Relaxed structures: YMn2PN

In YMn2PN, one Y atom in 6 was replaced by La or Lu. All runs used one cell of 30 atoms, in which the atoms and the lattice relaxed.

YMn2PN (Cmcm), spin-polarized, relaxed in PBEsol:
{"group": "Cmcm", "cell": {"a": 3.571, "b": 10.306, "c": 6.665}, "sites": [["Mn", "8f", 0, 0.1688, 0.558], ["N", "4a", 0, 0, 0], ["P", "4c", 0, 0.2683, 0.25], ["Y", "4c", 0, 0.4557, 0.75]]}

La substituting for Y in YMn2PN (Cmcm), 1 in 6, spin-polarized, relaxed in PBEsol (doubtful):
30
Lattice="-5.4023 -5.18 -0.0057 5.4023 -5.18 0.0057 -3.5943 0 6.6936" pbc="T T T"
Mn -0.014 -8.6 0.369
Mn 1.8 -3.451 0.398
Mn -1.79 -3.425 0.38
P -1.79 -7.968 1.673
La -3.6 -5.654 1.671
Y 0.009 -5.633 1.673
Y 3.596 -5.633 1.68
P -3.6 -2.763 1.671
P -0.007 -2.788 1.673
Mn -0.008 -8.605 2.967
Mn 1.806 -3.451 2.954
Mn -1.783 -3.42 2.978
N -5.461 -5.173 3.385
N -1.736 -5.166 3.385
N 1.805 -5.189 3.353
Mn -1.762 -6.92 3.747
Mn -3.595 -1.758 3.734
Mn -5.438 -6.93 3.761
P -3.579 -7.582 4.979
P 0.005 -7.582 5.023
Y -7.206 -4.726 5.018
Y -3.587 -4.726 5.017
Y 0.005 -4.72 5.023
P -1.812 -2.402 5.061
Mn -5.356 -6.93 6.273
Mn -1.796 -6.938 6.306
Mn -3.63 -1.74 6.293
N -5.332 -5.173 6.65
N -1.794 -5.189 6.693
N 1.747 -5.166 6.661

La substituting for Y in YMn2PN (Cmcm), 1 in 6, spin-polarized, relaxed in r2SCAN (doubtful):
30
Lattice="-5.3117 -5.5505 -0.0007 5.3117 -5.5505 0.0007 -3.5405 0 6.9426" pbc="T T T"
N 1.769 -5.551 0.004
Mn -0.002 -9.204 0.357
Mn -1.767 -3.657 0.362
Mn 1.769 -3.658 0.377
P -1.761 -8.476 1.736
La -3.541 -5.925 1.735
Y 0.02 -5.9 1.738
Y 3.522 -5.9 1.734
P -3.541 -2.893 1.735
P -0.009 -2.925 1.736
Mn -0.003 -9.208 3.109
Mn -1.768 -3.654 3.114
Mn 1.772 -3.658 3.095
N 1.773 -5.551 3.468
N -5.383 -5.547 3.525
N -1.702 -5.547 3.522
Mn -3.54 -1.896 3.846
Mn -5.337 -7.453 3.857
Mn -1.746 -7.447 3.854
P -3.531 -8.184 5.185
P 0.001 -8.189 5.207
Y -7.09 -5.192 5.192
Y -3.532 -5.192 5.221
Y 0.001 -5.184 5.207
P -1.78 -2.633 5.229
Mn -5.285 -7.453 6.557
Mn -1.771 -7.446 6.568
Mn -3.565 -1.897 6.56
N -5.24 -5.547 6.889
N 1.703 -5.547 6.893

Lu substituting for Y in YMn2PN (Cmcm), 1 in 6, spin-polarized, relaxed in PBEsol:
30
Lattice="-5.3371 -5.1513 0.0003 5.3371 -5.1513 -0.0003 -3.5585 0 6.6566" pbc="T T T"
N -5.312 -5.16 0.021
N -1.804 -5.152 0.017
N 1.779 -5.147 -0.001
Mn 0.007 -8.575 0.394
Mn -1.781 -3.412 0.387
Mn 1.773 -3.404 0.388
P -1.777 -7.911 1.653
Lu -3.558 -5.6 1.664
Y -0.002 -5.609 1.661
Y 3.56 -5.609 1.667
P -3.558 -2.77 1.664
P -0.003 -2.759 1.675
Mn 0.001 -8.563 2.942
Mn -1.786 -3.423 2.934
Mn 1.784 -3.404 2.94
N -5.312 -5.152 3.312
N -1.805 -5.16 3.307
N 1.778 -5.147 3.329
Mn -5.316 -6.884 3.706
Mn -1.797 -6.897 3.708
Mn -3.562 -1.734 3.718
P -3.567 -7.54 5.018
P 0 -7.537 4.992
Y -7.114 -4.695 4.994
Y -3.561 -4.695 4.991
Y 0 -4.695 4.992
P -1.771 -2.389 4.966
Mn -5.359 -6.884 6.279
Mn -1.776 -6.885 6.267
Mn -3.54 -1.745 6.277

Lu substituting for Y in YMn2PN (Cmcm), 1 in 6, spin-polarized, relaxed in r2SCAN (doubtful):
30
Lattice="-5.2383 -5.5343 0.0002 5.2383 -5.5343 -0.0002 -3.4925 0 6.8923" pbc="T T T"
N -5.208 -5.536 0.025
N -1.776 -5.536 0.026
Mn 0.001 -9.181 0.374
Mn 1.746 -3.651 0.366
Mn -1.748 -3.646 0.372
P -1.751 -8.432 1.724
Lu -3.492 -5.867 1.723
Y -0.009 -5.889 1.723
Y 3.501 -5.889 1.723
P -3.492 -2.901 1.723
P 0.005 -2.898 1.723
Mn 0.001 -9.181 3.074
Mn 1.746 -3.651 3.079
Mn -1.747 -3.647 3.073
N -5.208 -5.536 3.42
N -1.776 -5.536 3.422
N 1.746 -5.536 3.449
Mn -5.227 -7.418 3.808
Mn -1.758 -7.42 3.81
Mn -3.493 -1.886 3.814
P -3.497 -8.171 5.177
P 0 -8.17 5.169
Y -6.982 -5.183 5.175
Y -3.495 -5.183 5.163
Y 0 -5.187 5.169
P -1.742 -2.637 5.161
Mn -5.25 -7.418 6.53
Mn -1.746 -7.42 6.524
Mn -3.481 -1.886 6.528
N -1.746 -5.536 6.889
